Relaxed point defects in BaSi6ON8 (Imm2)

Each is one defect in a periodic cell, named by the atoms that it adds and removes. Nearby atoms may have rearranged, and its site needn't be the most stable one. Unless it was free, the lattice is the bulk crystal's, which may come from another functional.

One interstitial Ar atom (ArBa4N32O4Si24), loosely relaxed in r2SCAN:
65
Lattice="8.1203 0 4.8406 -8.1203 0 4.8406 0 -9.7166 0" pbc="T T T"
N -1.432 -2.673 0.943
N -1.453 -6.982 0.993
N 1.384 -7.042 1.039
N 1.392 -2.662 0.998
O -0.077 -4.846 1.475
N 1.885 -9.71 1.634
N -1.804 -9.703 1.72
Si -2.458 -8.166 1.794
Si 2.47 -8.162 1.808
Si -0.032 -6.425 1.793
Si -0.033 -3.259 1.752
Si -2.469 -1.531 1.771
Si 2.476 -1.546 1.776
Ba -4.056 -5.14 2.653
N -5.453 -7.523 3.444
N -2.667 -7.522 3.444
N 2.654 -7.519 3.431
N 5.468 -7.522 3.432
N -0.049 -2.859 3.417
N -5.453 -2.21 3.394
N -2.671 -2.214 3.394
N 2.651 -2.143 3.413
N 5.47 -2.141 3.414
N -0.035 -6.849 3.454
O 4.057 -9.669 3.717
N 1.847 -4.846 3.761
N 6.264 -4.847 3.767
O -4.06 -0.016 3.816
Si 1.514 -3.26 4.127
Si 6.603 -3.262 4.128
Si -4.06 -8.176 4.216
Si 4.06 -8.125 4.2
Si 1.53 -6.414 4.164
Si 6.589 -6.414 4.165
N -6.074 -4.868 4.2
N -2.04 -4.869 4.199
Si -6.56 -3.267 4.213
Si -1.56 -3.266 4.213
Si -4.061 -1.594 4.172
Si 4.06 -1.499 4.174
Si -6.583 -6.461 4.256
Si -1.535 -6.462 4.257
Ba -0.01 -0.013 4.349
Ar 4.053 -4.294 4.959
N 1.454 -6.978 5.834
N -1.393 -2.662 5.839
N 1.43 -2.673 5.783
N -4.06 -7.859 5.893
N 4.061 -7.928 5.901
N -1.382 -7.043 5.88
N -4.061 -1.863 5.861
N 4.06 -1.635 5.874
O 0.073 -4.845 6.317
N -1.885 -9.71 6.475
N 1.805 -9.701 6.555
Si -2.469 -8.163 6.649
Si 2.459 -8.165 6.633
Si 0.032 -6.423 6.634
Si 0.032 -3.259 6.593
Si -2.477 -1.546 6.617
Si 2.468 -1.529 6.611
Ba -4.063 -4.894 6.781
N 0.036 -6.843 8.295
N 0.047 -2.865 8.258
Ba 0.012 -0.014 9.191

One interstitial Ar atom (ArBa4N32O4Si24, charge +2), loosely relaxed in r2SCAN:
65
Lattice="8.1203 0 4.8406 -8.1203 0 4.8406 0 -9.7166 0" pbc="T T T"
N -1.43 -7.011 0.999
N 1.412 -7.024 1.015
N -1.428 -2.69 0.992
N 1.409 -2.677 1.01
O -0.023 -4.853 1.415
N -1.838 -9.713 1.686
N 1.867 -9.71 1.663
Si -2.473 -8.173 1.793
Si 2.475 -8.165 1.792
Si -0.009 -6.423 1.763
Si -0.01 -3.281 1.757
Si -2.478 -1.538 1.788
Si 2.475 -1.538 1.789
N -5.457 -7.517 3.423
N -2.663 -7.518 3.423
N 2.656 -7.53 3.428
N 5.466 -7.533 3.428
N -0.033 -6.744 3.45
N -0.038 -2.961 3.443
N -5.466 -2.178 3.42
N -2.662 -2.182 3.42
N 2.651 -2.171 3.425
N 5.464 -2.173 3.425
O -4.061 -9.711 3.791
O 4.059 -9.708 3.769
N 1.844 -4.851 3.885
N 6.273 -4.853 3.893
N -5.974 -4.852 4.142
N -2.143 -4.854 4.14
Si -4.06 -8.154 4.195
Si 4.06 -8.155 4.203
Si 1.519 -6.499 4.191
Si 6.601 -6.501 4.193
Si -6.539 -6.43 4.227
Si -1.58 -6.432 4.227
Si -6.537 -3.273 4.221
Si -1.586 -3.273 4.221
Si 1.515 -3.204 4.187
Si 6.601 -3.204 4.189
Si -4.063 -1.555 4.19
Si 4.058 -1.546 4.197
Ar 4.061 -4.843 4.334
Ba -0.039 -9.715 4.355
N 1.434 -7.005 5.84
N 1.424 -2.69 5.832
N -4.06 -7.869 5.881
N 4.061 -7.899 5.891
N -1.41 -7.027 5.855
N -1.414 -2.679 5.851
N -4.062 -1.834 5.877
N 4.058 -1.798 5.883
O 0.022 -4.852 6.251
Ba -4.063 -4.844 6.295
N -1.867 -9.712 6.506
N 1.837 -9.71 6.52
Si -2.474 -8.167 6.633
Si 2.474 -8.171 6.632
Si 0.01 -6.422 6.602
Si 0.007 -3.282 6.596
Si -2.478 -1.54 6.629
Si 2.474 -1.536 6.627
Ba 4.063 -4.879 7.232
N 0.033 -6.737 8.289
N 0.033 -2.967 8.283
Ba 0.044 0.001 9.201

One interstitial Ar atom (ArBa4N32O4Si24, charge -2), loosely relaxed in r2SCAN:
65
Lattice="8.1203 0 4.8406 -8.1203 0 4.8406 0 -9.7166 0" pbc="T T T"
N -1.417 -7.025 0.972
N 1.42 -7.032 1.046
N -1.458 -2.728 1.009
N 1.374 -2.635 1.043
O -0.073 -4.852 1.542
N -1.832 -0.013 1.64
Si -2.474 -8.182 1.786
Si -0.026 -6.444 1.796
Si -0.033 -3.265 1.806
Si -2.481 -1.547 1.795
Si 2.454 -1.525 1.839
N 1.767 -0.004 1.752
Si 2.46 -8.205 1.855
Ba -4.07 -4.801 2.883
N -5.547 -7.527 3.372
N -2.606 -7.514 3.376
N 2.629 -7.551 3.476
N 5.466 -7.547 3.475
N -0.051 -6.861 3.454
N -0.029 -2.786 3.453
N 2.646 -2.172 3.455
N 5.456 -2.168 3.455
N -5.464 -2.102 3.47
N -2.676 -2.104 3.47
N 1.795 -4.852 3.785
N 6.298 -4.848 3.793
O 4.049 -0.012 3.778
O -4.069 -9.522 3.865
Si 4.049 -8.17 4.216
Si -6.547 -6.429 4.245
Si -1.59 -6.428 4.245
Si 1.491 -6.432 4.168
Si 6.604 -6.429 4.17
N -6.235 -4.791 4.191
N -1.909 -4.792 4.2
Si 1.521 -3.277 4.174
Si 6.579 -3.274 4.175
Si 4.05 -1.57 4.216
Si -4.07 -1.361 4.225
Ba -0.047 -9.662 4.338
Si -4.077 -7.732 4.293
Si -6.601 -3.182 4.251
Si -1.539 -3.182 4.252
Ar 4.045 -5.117 5.011
N 1.39 -7.027 5.811
N 1.443 -2.737 5.85
N 4.048 -7.999 5.903
N -1.443 -7.031 5.886
N -1.388 -2.628 5.882
N 4.051 -1.778 5.907
N -4.069 -1.73 5.915
N -4.071 -8.062 6.035
O 0.046 -4.852 6.385
N 1.809 -0.019 6.469
Si 2.448 -8.188 6.621
Si 0.002 -6.444 6.638
Ba -4.076 -5.045 6.578
Si 0.015 -3.265 6.647
Si 2.462 -1.55 6.634
N -1.786 0 6.597
Si -2.483 -8.202 6.695
Si -2.471 -1.522 6.68
N 0.026 -6.857 8.297
N 0.009 -2.786 8.293
Ba 0.025 -9.664 9.182

One interstitial Ar atom (ArBa4N32O4Si24, charge -4), loosely relaxed in r2SCAN:
65
Lattice="8.1203 0 4.8406 -8.1203 0 4.8406 0 -9.7166 0" pbc="T T T"
N 1.416 -7.061 1.044
N -1.389 -7.019 0.972
N -1.448 -2.761 1.001
N 1.43 -2.647 1.076
N -1.833 -0.065 1.503
O -0.036 -4.855 1.551
Si -2.42 -8.226 1.725
N 1.738 -9.713 1.809
Si -0.01 -6.443 1.821
Si -0.004 -3.26 1.784
Si -2.492 -1.582 1.776
Si 2.465 -8.206 1.869
Si 2.47 -1.502 1.882
Ba -4.09 -4.927 2.913
N -2.48 -7.716 3.353
N -5.507 -7.626 3.403
N -0.04 -2.77 3.437
N -2.69 -2.149 3.431
N 2.635 -7.514 3.478
N 5.465 -7.538 3.482
N -0.052 -6.845 3.48
N 5.477 -2.184 3.475
N 2.655 -2.149 3.491
O 4.069 -9.705 3.815
N 6.337 -4.874 3.791
N 1.792 -4.816 3.777
O -3.967 -9.644 3.925
N -6.339 -4.906 4.115
Ba -0.172 -9.641 4.236
Si 4.048 -8.135 4.215
Si -6.582 -6.522 4.22
Si 1.49 -6.391 4.169
Si 6.622 -6.45 4.163
N -1.864 -4.811 4.167
Si 6.658 -3.291 4.16
Si -1.553 -3.196 4.237
Si 1.499 -3.242 4.17
Si -4.162 -1.577 4.242
Si 4.074 -1.557 4.224
Si -3.98 -7.93 4.273
Si -1.703 -6.467 4.274
Si -6.194 -3.23 4.311
Ar 4.066 -4.822 5.008
N 1.452 -6.906 5.841
N 1.407 -2.696 5.83
N 4.084 -7.923 5.899
N -1.41 -7.07 5.896
N -1.405 -2.631 5.879
N 4.031 -1.764 5.909
N -4.055 -1.603 6.013
N -4.065 -8.112 6.051
N 1.821 -9.631 6.201
Ba -4.103 -4.897 6.422
O 0.007 -4.835 6.374
Si 2.468 -8.134 6.579
Si 0.009 -6.426 6.636
Si 2.405 -1.443 6.556
N -1.734 -9.71 6.651
Si -2.47 -8.208 6.723
Si 0.021 -3.247 6.692
Si -2.462 -1.502 6.705
N 2.423 -1.757 8.235
N 0.017 -6.957 8.266
N 0.064 -2.821 8.325
Ba 0.134 -0.082 9.111

One interstitial Ar atom (ArBa4N32O4Si24, charge -3, atomic moments summing to 0.4 μB), loosely relaxed in r2SCAN:
65
Lattice="8.1203 0 4.8406 -8.1203 0 4.8406 0 -9.7166 0" pbc="T T T"
N -1.41 -6.999 0.996
N 1.423 -7.022 1.045
N -1.427 -2.693 0.986
N 1.424 -2.638 1.062
O -0.057 -4.837 1.547
N -1.833 0 1.639
N 1.769 -9.681 1.768
Si -2.452 -8.166 1.789
Si 2.476 -8.169 1.846
Si -0.008 -6.424 1.801
Si -0.013 -3.242 1.783
Si -2.486 -1.546 1.803
Si 2.473 -1.482 1.87
Ba -4.063 -4.884 2.929
N -5.489 -7.646 3.435
N -2.634 -7.586 3.444
N -0.038 -2.791 3.439
N -2.663 -2.217 3.407
N 2.663 -7.503 3.461
N 5.473 -7.521 3.457
N -0.025 -6.883 3.454
N 5.482 -2.16 3.47
N 2.64 -2.128 3.487
O 4.078 -9.689 3.796
N 6.337 -4.856 3.813
N 1.786 -4.821 3.777
O -3.987 -0.106 3.877
N -6.331 -4.878 4.068
Si -4.05 -8.245 4.232
Si 4.069 -8.126 4.213
Si -6.554 -6.494 4.23
Si 1.519 -6.397 4.169
Si 6.62 -6.432 4.169
N -1.862 -4.855 4.182
Si 6.636 -3.271 4.167
Si -1.543 -3.236 4.239
Si 1.502 -3.245 4.166
Si 4.073 -1.541 4.214
Ba -0.106 -9.712 4.294
Si -1.558 -6.475 4.256
Si -6.387 -3.219 4.26
Si -4.165 -1.863 4.277
Ar 4.06 -4.819 4.999
N 1.461 -6.911 5.844
N 1.403 -2.682 5.814
N 4.081 -7.909 5.901
N -1.381 -7.059 5.88
N -1.41 -2.635 5.874
N 4.048 -1.734 5.9
N -4.05 -8.028 5.956
N -4.057 -1.608 6.037
N 1.823 -9.636 6.274
O 0.022 -4.83 6.377
Ba -4.145 -4.742 6.469
N -1.749 -9.696 6.615
Si 2.472 -8.132 6.588
Si 2.424 -1.459 6.556
Si -2.454 -8.182 6.688
Si 0.025 -6.414 6.651
Si 0.017 -3.243 6.669
Si -2.466 -1.492 6.692
N 2.458 -1.906 8.198
N 0.031 -6.935 8.283
N 0.048 -2.813 8.313
Ba 0.079 -0.062 9.15

One interstitial Ar atom (ArBa4N32O4Si24, charge -1, atomic moments summing to 0.4 μB), loosely relaxed in r2SCAN:
65
Lattice="8.1203 0 4.8406 -8.1203 0 4.8406 0 -9.7166 0" pbc="T T T"
N -1.436 -7.007 0.984
N 1.397 -7.023 1.047
N -1.452 -2.699 0.997
N 1.374 -2.636 1.04
O -0.09 -4.841 1.535
N -1.834 -9.712 1.706
N 1.819 -9.705 1.701
Si -2.475 -8.161 1.8
Si 2.456 -8.17 1.835
Si -0.036 -6.428 1.799
Si -0.038 -3.256 1.801
Si -2.481 -1.539 1.801
Si 2.455 -1.525 1.828
Ba -4.069 -4.802 2.865
N -5.495 -7.502 3.425
N -2.651 -7.499 3.425
N -0.031 -2.793 3.45
N 2.642 -2.158 3.449
N 5.456 -2.157 3.449
N 2.636 -7.541 3.462
N 5.46 -7.539 3.462
N -0.052 -6.86 3.456
N -2.677 -2.152 3.459
N -5.466 -2.15 3.459
O -4.07 -9.63 3.84
N 1.799 -4.843 3.783
N 6.292 -4.842 3.789
O 4.049 0 3.766
Si 4.049 -8.163 4.218
Si -4.072 -8.025 4.237
Si 1.5 -6.423 4.168
Si 6.595 -6.422 4.169
N -6.212 -4.808 4.203
N -1.928 -4.808 4.207
Si 1.519 -3.268 4.171
Si 6.578 -3.267 4.172
Si 4.049 -1.558 4.214
Si -4.071 -1.481 4.221
Si -6.579 -6.429 4.256
Si -1.563 -6.43 4.256
Si -6.613 -3.204 4.252
Si -1.529 -3.203 4.252
Ba -0.005 -9.682 4.369
Ar 4.043 -5.12 4.993
N 1.413 -7.007 5.825
N 1.433 -2.704 5.838
N 4.049 -7.991 5.911
N -1.419 -7.023 5.887
N -1.393 -2.633 5.88
N -4.07 -1.778 5.909
N 4.05 -1.755 5.907
N -4.071 -7.951 5.956
O 0.064 -4.842 6.378
N -1.839 -9.704 6.546
N 1.814 -9.713 6.541
Si 2.453 -8.162 6.64
Si 0.014 -6.428 6.641
Si 0.017 -3.256 6.642
Si 2.46 -1.54 6.64
Si -2.478 -8.169 6.676
Ba -4.07 -4.931 6.659
Si -2.476 -1.524 6.669
N 0.028 -6.857 8.297
N 0.009 -2.795 8.291
Ba -0.011 -9.683 9.21

One interstitial Ar atom (ArBa4N32O4Si24, charge +1, atomic moments summing to 0.8 μB), loosely relaxed in r2SCAN:
65
Lattice="8.1203 0 4.8406 -8.1203 0 4.8406 0 -9.7166 0" pbc="T T T"
N -1.436 -6.996 0.994
N 1.398 -7.025 1.028
N -1.434 -2.686 0.984
N 1.398 -2.661 1.02
O -0.045 -4.843 1.48
N -1.837 -9.703 1.699
N 1.881 -9.702 1.666
Si -2.472 -8.159 1.796
Si 2.475 -8.153 1.804
Si -0.022 -6.422 1.783
Si -0.023 -3.262 1.774
Si -2.476 -1.534 1.791
Si 2.475 -1.536 1.799
Ba -4.06 -4.918 2.542
N -5.453 -7.507 3.433
N -2.668 -7.505 3.433
N 2.657 -7.512 3.433
N 5.464 -7.512 3.433
N -0.048 -2.874 3.442
N -5.454 -2.186 3.423
N -2.671 -2.191 3.422
N 2.654 -2.169 3.429
N 5.463 -2.171 3.428
N -0.044 -6.813 3.451
O -4.06 -9.707 3.821
O 4.059 -9.696 3.779
N 1.773 -4.843 3.829
N 6.348 -4.843 3.835
Si -4.06 -8.144 4.206
Si 4.06 -8.137 4.205
Si 1.508 -6.461 4.179
Si 6.612 -6.463 4.181
Si -6.557 -6.437 4.242
Si -1.562 -6.439 4.243
N -6.033 -4.846 4.182
N -2.084 -4.847 4.181
Si -6.554 -3.253 4.233
Si -1.568 -3.253 4.233
Si 1.502 -3.222 4.171
Si 6.615 -3.221 4.173
Si -4.061 -1.558 4.197
Si 4.059 -1.54 4.201
Ba -0.03 -9.707 4.368
Ar 4.061 -4.767 4.605
N 1.438 -6.993 5.834
N 1.432 -2.687 5.824
N 4.061 -7.902 5.897
N -4.06 -7.849 5.89
N -1.397 -7.027 5.869
N -1.401 -2.662 5.861
N -4.061 -1.844 5.883
N 4.06 -1.77 5.891
O 0.042 -4.843 6.319
N -1.881 -9.703 6.509
N 1.839 -9.702 6.535
Ba -4.068 -4.859 6.48
Si -2.474 -8.154 6.645
Si 2.473 -8.157 6.636
Si 0.022 -6.422 6.623
Si 0.021 -3.262 6.614
Si -2.477 -1.536 6.64
Si 2.475 -1.534 6.63
N 0.044 -6.809 8.291
N 0.045 -2.878 8.282
Ba 0.032 -9.707 9.208
